Relaxed crystal structures

Co3Si4O10Cl2 (P-1), relaxed in r2SCAN+U+rVV10:
{"group": "P-1", "cell": {"a": 5.366, "b": 5.369, "c": 9.219, "alpha": 87.02, "beta": 95.25, "gamma": 119.99}, "sites": [["Co", "1a", 0, 0, 0], ["Co", "2i", 0.3257, 0.6743, 0.0002], ["Si", "2i", 0.7107, -0.0061, 0.2987], ["Si", "2i", 0.0429, 0.6616, 0.299], ["O", "2i", 0.0126, 0.6646, 0.1192], ["O", "2i", 0.685, -0.006, 0.119], ["Cl", "2i", 0.3618, 0.3341, 0.1681], ["O", "2i", 0.8842, 0.826, 0.3557], ["O", "2i", 0.3852, 0.8289, 0.3533], ["O", "2i", 0.8869, 0.3269, 0.3541]]}

CoOCl (Pmmn), relaxed in r2SCAN+U+rVV10:
{"group": "Pmmn", "origin": 2, "cell": {"a": 3.585, "b": 3.341, "c": 7.811}, "sites": [["Co", "2b", 0.25, 0.75, 0.1235], ["O", "2a", 0.25, 0.25, 0.9398], ["Cl", "2a", 0.25, 0.25, 0.3289]]}

Co3Pt4O8Cl6 (P-3), relaxed in r2SCAN+U+rVV10:
{"group": "P-3", "cell": {"a": 6.205, "c": 10.374}, "sites": [["Pt", "1a", 0, 0, 0], ["Pt", "3e", 0.5, 0, 0], ["O", "2d", "1/3", "2/3", 0.9083], ["O", "6g", 0.1673, 0.3335, 0.091], ["Co", "1b", 0, 0, 0.5], ["Co", "2d", "1/3", "2/3", 0.4987], ["Cl", "6g", 0.3354, 0.0031, 0.373]]}

Co3Si2O5Cl4 (P31m), relaxed in r2SCAN+U+rVV10:
{"group": "P31m", "cell": {"a": 5.529, "c": 7.811}, "sites": [["Co", "3c", 0.3439, 0, 0.411], ["Si", "2b", "1/3", "2/3", 0.0647], ["O", "2b", "1/3", "2/3", 0.2763], ["O", "3c", 0.4984, 0, 0.0056], ["Cl", "3c", 0.6714, 0, 0.603], ["Cl", "1a", 0, 0, 0.2215]]}

Mg3Si2O5Cl4 (P31m), relaxed in r2SCAN+U+rVV10:
{"group": "P31m", "cell": {"a": 5.558, "c": 7.813}, "sites": [["Mg", "3c", 0.3518, 0, 0.411], ["Si", "2b", "1/3", "2/3", 0.0679], ["O", "2b", "1/3", "2/3", 0.2797], ["O", "3c", 0.4972, 0, 0.0104], ["Cl", "3c", 0.6739, 0, 0.6067], ["Cl", "1a", 0, 0, 0.2213]]}

Sr2CoO2I2 (I4/mmm), relaxed in r2SCAN+U+rVV10:
{"group": "I4/mmm", "cell": {"a": 4.109, "c": 19.15}, "sites": [["Co", "2a", 0, 0, 0], ["O", "4c", 0, 0.5, 0], ["Sr", "4e", 0, 0, 0.4165], ["I", "4e", 0, 0, 0.1692]]}

SiO2 (C2/m), relaxed in r2SCAN+U+rVV10:
{"group": "C2/m", "cell": {"a": 9.13, "b": 5.262, "c": 7.221, "beta": 102.64}, "sites": [["Si", "4i", 0.3733, 0, 0.229], ["Si", "4i", 0.706, 0, 0.2284], ["O", "4i", 0.3348, 0, 0.0002], ["O", "4i", 0.553, 0, 0.3056], ["O", "8j", 0.3026, 0.2502, 0.3038]]}

Co7Si12O24Cl14 (P-3), relaxed in r2SCAN+U+rVV10:
{"group": "P-3", "cell": {"a": 9.168, "c": 13.264}, "sites": [["Si", "6g", 0.3335, 0.0002, 0.1215], ["Si", "6g", 0.6668, -0.0002, 0.1215], ["O", "6g", 0.3328, 0.0004, 0], ["O", "6g", 0.1666, 0.3337, 0.1612], ["O", "6g", 0.3334, 0.1668, 0.1616], ["O", "6g", 0.5, -0.0003, 0.1608], ["Co", "1b", 0, 0, 0.5], ["Co", "6g", 0.1435, 0.429, 0.4981], ["Cl", "2d", "1/3", "2/3", 0.3933], ["Cl", "6g", 0.477, 0.0968, 0.3977], ["Cl", "6g", 0.1916, 0.2374, 0.3969]]}

Co7Si6O12Cl14 (P-3), relaxed in r2SCAN+U+rVV10:
{"group": "P-3", "cell": {"a": 9.205, "c": 19.061}, "sites": [["Si", "6g", 0.3334, -0.0005, 0.0845], ["Si", "6g", 0.6666, 0.0005, 0.0845], ["O", "6g", 0.3346, -0.0008, 0], ["O", "6g", 0.1669, 0.3329, 0.1116], ["O", "6g", 0.3329, 0.166, 0.1116], ["O", "6g", 0.5, 0, 0.1125], ["Cl", "2c", 0, 0, 0.2739], ["Cl", "6g", 0.1426, 0.4293, 0.2761], ["Cl", "6g", 0.857, 0.5706, 0.2761], ["Co", "2d", "1/3", "2/3", 0.348], ["Co", "6g", 0.4763, 0.0952, 0.3478], ["Co", "6g", 0.19, 0.2377, 0.3465], ["Cl", "2d", "2/3", "1/3", 0.4193], ["Cl", "6g", 0.5247, 0.9048, 0.419], ["Cl", "6g", 0.8102, 0.7627, 0.4184]]}

Co7Si6O12Cl14 (P3), relaxed in r2SCAN+U+rVV10:
{"group": "P3", "cell": {"a": 9.205, "c": 19.069}, "sites": [["Si", "1a", 0, 0, 0.0845], ["Si", "1b", "1/3", "2/3", 0.0841], ["Si", "1c", "2/3", "1/3", 0.0845], ["Si", "3d", 0.3335, 0.0003, 0.0844], ["Si", "1a", 0, 0, 0.9152], ["Si", "1b", "1/3", "2/3", 0.9156], ["Si", "1c", "2/3", "1/3", 0.9153], ["Si", "3d", 0.3335, 0.0004, 0.9154], ["O", "1a", 0, 0, -0.0001], ["O", "1b", "1/3", "2/3", -0.0001], ["O", "1c", "2/3", "1/3", -0.0001], ["O", "3d", 0.3333, 0.0016, -0.0001], ["O", "3d", 0.1667, -0.0002, 0.112], ["O", "3d", 0.4995, 0.6656, 0.1112], ["O", "3d", 0.8335, 0.3338, 0.112], ["O", "3d", 0.1667, -0.0002, 0.8878], ["O", "3d", 0.4995, 0.6656, 0.8886], ["O", "3d", 0.8335, 0.3338, 0.8878], ["Cl", "1a", 0, 0, 0.2761], ["Cl", "3d", 0.1432, 0.4283, 0.2765], ["Cl", "3d", 0.8578, 0.5718, 0.275], ["Co", "1b", "1/3", "2/3", 0.3483], ["Co", "3d", 0.4763, 0.0956, 0.3467], ["Co", "3d", 0.1909, 0.238, 0.3475], ["Cl", "1c", "2/3", "1/3", 0.4181], ["Cl", "3d", 0.524, 0.9056, 0.419], ["Cl", "3d", 0.8094, 0.7615, 0.4188], ["Cl", "1b", "1/3", "2/3", 0.5808], ["Cl", "3d", 0.477, 0.0965, 0.5814], ["Cl", "3d", 0.1904, 0.238, 0.5808], ["Co", "1c", "2/3", "1/3", 0.654], ["Co", "3d", 0.5242, 0.9052, 0.6522], ["Co", "3d", 0.81, 0.7616, 0.6524], ["Cl", "1a", 0, 0, 0.7237], ["Cl", "3d", 0.1425, 0.428, 0.7232], ["Cl", "3d", 0.8583, 0.5722, 0.7249]]}
